Relaxed structures: P63/mmc InGaO3(11-20) on Fm-3m AgBr(110)

1 cell of InGaO3(11-20) on 3 of AgBr(110), with [1-100] along [001]; the film is strained by +1.2% and −0.2% in the plane and −0.2% along its normal. The learned potential PET-MAD placed the film on the substrate, for up to three pairs of terminations. DFT then relaxed up to 6 Å on each side of the interface, with the rest of the substrate held and the rest of the film rigid, and the same atoms of each slab alone.

The interface (33 Ag, 33 Br, 22 Ga, 22 In and 66 O atoms), relaxed in r2SCAN+rVV10:
176
Lattice="0 5.7397 0 -12.1758 0 0 0 0 53.76" pbc="T T F"
Br -12.166 2.888 7.259
Br -8.108 2.888 7.259
Br -4.049 2.888 7.259
Ag -8.122 0.017 7.657
Ag -4.063 0.017 7.657
Ag -0.005 0.017 7.657
Ag -10.135 2.885 9.201
Ag -6.077 2.885 9.201
Ag -2.018 2.885 9.201
Br -10.151 0.016 9.504
Br -6.092 0.016 9.504
Br -2.033 0.016 9.504
Br -12.171 2.881 11.41
Br -8.113 2.881 11.41
Br -4.054 2.881 11.41
Ag -8.121 0.01 11.527
Ag -4.063 0.01 11.527
Ag -0.004 0.01 11.527
Br -10.146 0 13.49
Br -6.088 0 13.49
Br -2.029 0 13.49
Ag -10.146 2.87 13.49
Ag -6.088 2.87 13.49
Ag -2.029 2.87 13.49
Ag -8.117 0 15.52
Ag -4.059 0 15.52
Ag 0 0 15.52
Br -8.117 2.87 15.52
Br -4.059 2.87 15.52
Br 0 2.87 15.52
Br -10.146 0 17.549
Br -6.088 0 17.549
Br -2.029 0 17.549
Ag -10.146 2.87 17.549
Ag -6.088 2.87 17.549
Ag -2.029 2.87 17.549
Ag -8.117 0 19.578
Ag -4.059 0 19.578
Ag 0 0 19.578
Br -8.117 2.87 19.578
Br -4.059 2.87 19.578
Br 0 2.87 19.578
Br -10.146 0 21.608
Br -6.088 0 21.608
Br -2.029 0 21.608
Ag -10.146 2.87 21.608
Ag -6.088 2.87 21.608
Ag -2.029 2.87 21.608
Br -8.098 2.835 23.575
Br -4.05 2.844 23.595
Br -0.026 2.857 23.61
Ag -0.011 5.717 23.586
Ag -4.232 5.738 23.84
Ag -7.878 5.738 23.877
Ag -6.035 2.191 25.494
Ag -10.073 2.927 25.529
Br -10.185 0.062 25.643
Ag -2.176 2.994 25.642
Br -1.986 0.134 25.692
Br -6.041 5.197 25.89
Br -12.159 3.297 27.341
Br -8.086 2.369 27.438
Br -4.103 2.435 27.654
Ag -12.037 0.303 27.908
Ag -9.345 4.777 28.004
Ag -2.757 4.85 28.043
O -0.176 1.38 29.84
O -7.946 5.355 29.776
O -4.159 5.552 29.826
In -2.911 1.642 29.926
In -8.705 1.666 29.949
O -10.19 3.345 29.873
O -1.858 3.52 29.895
O -6.356 1.69 30.045
Ga -12.103 3.24 29.974
Ga -6.055 5.635 30.064
O -10.112 0.685 31.397
Ga -12.132 0.558 31.491
O -4.075 2.575 31.485
O -12.073 4.414 31.524
In -9.197 4.493 31.466
In -3.066 4.484 31.479
O -1.985 0.598 31.554
Ga -6.059 2.641 31.581
O -6 4.529 31.585
O -8.054 2.707 31.685
O -12.119 1.559 33.133
In -9.16 1.625 33.191
O -6.03 1.634 33.198
In -3.043 1.609 33.19
Ga -12.165 3.494 33.195
O -10.208 3.531 33.209
O -1.952 3.509 33.163
O -4.091 5.439 33.191
O -8.062 5.474 33.154
Ga -6.089 5.474 33.22
O -10.18 0.648 34.831
Ga -12.159 0.659 34.831
O -1.962 0.676 34.832
O -8.05 2.59 34.832
Ga -6.071 2.576 34.831
O -4.091 2.561 34.831
O -12.158 4.487 34.831
In -9.114 4.489 34.831
O -6.071 4.489 34.831
In -3.026 4.488 34.831
O -12.158 1.618 36.488
In -9.114 1.619 36.488
O -6.071 1.619 36.488
In -3.026 1.618 36.488
Ga -12.159 3.529 36.487
O -10.18 3.518 36.488
O -1.962 3.546 36.489
Ga -6.071 5.446 36.488
O -4.091 5.43 36.488
O -8.05 5.46 36.489
O -10.18 0.648 38.145
Ga -12.159 0.659 38.144
O -1.962 0.676 38.145
O -8.05 2.59 38.145
Ga -6.071 2.576 38.145
O -4.091 2.561 38.145
O -12.158 4.487 38.144
In -9.114 4.489 38.145
O -6.071 4.489 38.145
In -3.026 4.488 38.145
O -12.158 1.618 39.801
In -9.114 1.619 39.801
O -6.071 1.619 39.801
In -3.026 1.618 39.801
Ga -12.159 3.529 39.801
O -10.18 3.518 39.801
O -1.962 3.546 39.802
Ga -6.071 5.446 39.802
O -4.091 5.43 39.801
O -8.05 5.46 39.802
O -10.18 0.648 41.458
Ga -12.159 0.659 41.457
O -1.962 0.676 41.459
O -8.05 2.59 41.459
Ga -6.071 2.576 41.458
O -4.091 2.561 41.458
O -12.158 4.487 41.458
In -9.114 4.489 41.458
O -6.071 4.489 41.458
In -3.026 4.488 41.458
O -12.093 1.566 43.133
In -9.165 1.63 43.085
In -3.077 1.605 43.09
O -6.007 1.669 43.133
Ga -12.171 3.482 43.074
O -10.191 3.539 43.087
O -1.968 3.49 43.135
O -4.103 5.432 43.088
O -8.055 5.489 43.136
Ga -6.083 5.492 43.074
O -1.956 0.513 44.593
O -8.044 2.72 44.593
O -12.063 4.383 44.747
O -5.971 4.59 44.746
Ga -12.128 0.533 44.764
O -10.137 0.647 44.848
O -4.049 2.587 44.85
Ga -6.043 2.701 44.765
In -9.173 4.489 44.87
In -3.085 4.484 44.871
Ga -6.021 0.058 46.209
Ga -12.107 3.174 46.209
In -8.758 1.642 46.284
In -2.667 1.593 46.283
O -4.118 0.014 46.43
O -0.304 1.369 46.388
O -6.396 1.863 46.388
O -10.206 3.222 46.43
O -1.828 3.509 46.48
O -7.918 5.464 46.48

The strained slab of P63/mmc InGaO3(11-20) alone (22 Ga, 22 In and 66 O atoms), relaxed in r2SCAN+rVV10:
110
Lattice="0 5.7397 0 -12.1758 0 0 0 0 30.24" pbc="T T F"
O -4.125 0.007 6.829
O -10.213 3.226 6.829
O -1.83 3.506 6.802
O -7.919 5.466 6.803
O -0.299 1.375 6.88
O -6.388 1.859 6.881
In -8.767 1.643 6.99
In -2.679 1.589 6.989
Ga -6.027 0.058 7.057
Ga -12.113 3.176 7.057
O -10.142 0.655 8.417
O -4.054 2.578 8.416
In -9.187 4.491 8.4
In -3.099 4.482 8.399
Ga -12.133 0.534 8.498
Ga -6.047 2.7 8.499
O -12.047 4.388 8.515
O -5.959 4.586 8.516
O -1.957 0.513 8.666
O -8.046 2.72 8.668
O -12.097 1.565 10.13
O -6.014 1.669 10.13
O -1.962 3.495 10.128
O -8.049 5.482 10.127
In -9.162 1.628 10.182
In -3.074 1.606 10.177
Ga -12.172 3.484 10.189
O -10.196 3.537 10.18
O -4.107 5.433 10.18
Ga -6.083 5.49 10.19
O -10.181 0.648 11.807
Ga -12.16 0.659 11.807
O -1.964 0.675 11.808
O -8.051 2.589 11.808
Ga -6.072 2.575 11.807
O -4.092 2.56 11.807
O -12.159 4.487 11.807
In -9.115 4.488 11.807
O -6.072 4.488 11.807
In -3.028 4.487 11.807
O -12.159 1.617 13.464
In -9.115 1.618 13.464
O -6.072 1.618 13.464
In -3.028 1.617 13.464
Ga -12.16 3.528 13.463
O -10.181 3.518 13.464
O -1.964 3.545 13.464
Ga -6.072 5.445 13.464
O -4.092 5.43 13.464
O -8.051 5.459 13.465
O -10.181 0.648 15.12
Ga -12.16 0.659 15.12
O -1.964 0.675 15.121
O -8.051 2.589 15.121
Ga -6.072 2.575 15.121
O -4.092 2.56 15.121
O -12.159 4.487 15.12
In -9.115 4.488 15.12
O -6.072 4.488 15.121
In -3.028 4.487 15.121
O -12.159 1.617 16.777
In -9.115 1.618 16.777
O -6.072 1.618 16.777
In -3.028 1.617 16.777
Ga -12.16 3.528 16.777
O -10.181 3.518 16.777
O -1.964 3.545 16.778
Ga -6.072 5.445 16.777
O -4.092 5.43 16.777
O -8.051 5.459 16.778
O -10.181 0.648 18.434
Ga -12.16 0.659 18.433
O -1.964 0.675 18.434
O -8.051 2.589 18.435
Ga -6.072 2.575 18.434
O -4.092 2.56 18.434
O -12.159 4.487 18.433
In -9.115 4.488 18.434
O -6.072 4.488 18.434
In -3.028 4.487 18.434
Ga -12.172 3.481 20.049
Ga -6.084 5.492 20.05
O -12.094 1.565 20.109
In -9.167 1.629 20.061
In -3.078 1.604 20.066
O -6.008 1.668 20.109
O -10.193 3.538 20.063
O -1.969 3.49 20.111
O -4.104 5.431 20.064
O -8.056 5.488 20.112
O -1.957 0.512 21.569
O -8.045 2.72 21.569
Ga -12.129 0.532 21.74
Ga -6.044 2.7 21.741
O -12.064 4.383 21.723
O -5.972 4.589 21.722
O -10.138 0.646 21.824
O -4.05 2.586 21.826
In -9.174 4.489 21.846
In -3.086 4.484 21.847
Ga -6.022 0.057 23.185
Ga -12.108 3.174 23.185
In -8.759 1.641 23.26
In -2.668 1.593 23.259
O -4.119 0.013 23.406
O -0.305 1.368 23.364
O -6.397 1.863 23.364
O -10.207 3.221 23.406
O -1.829 3.508 23.456
O -7.919 5.463 23.456
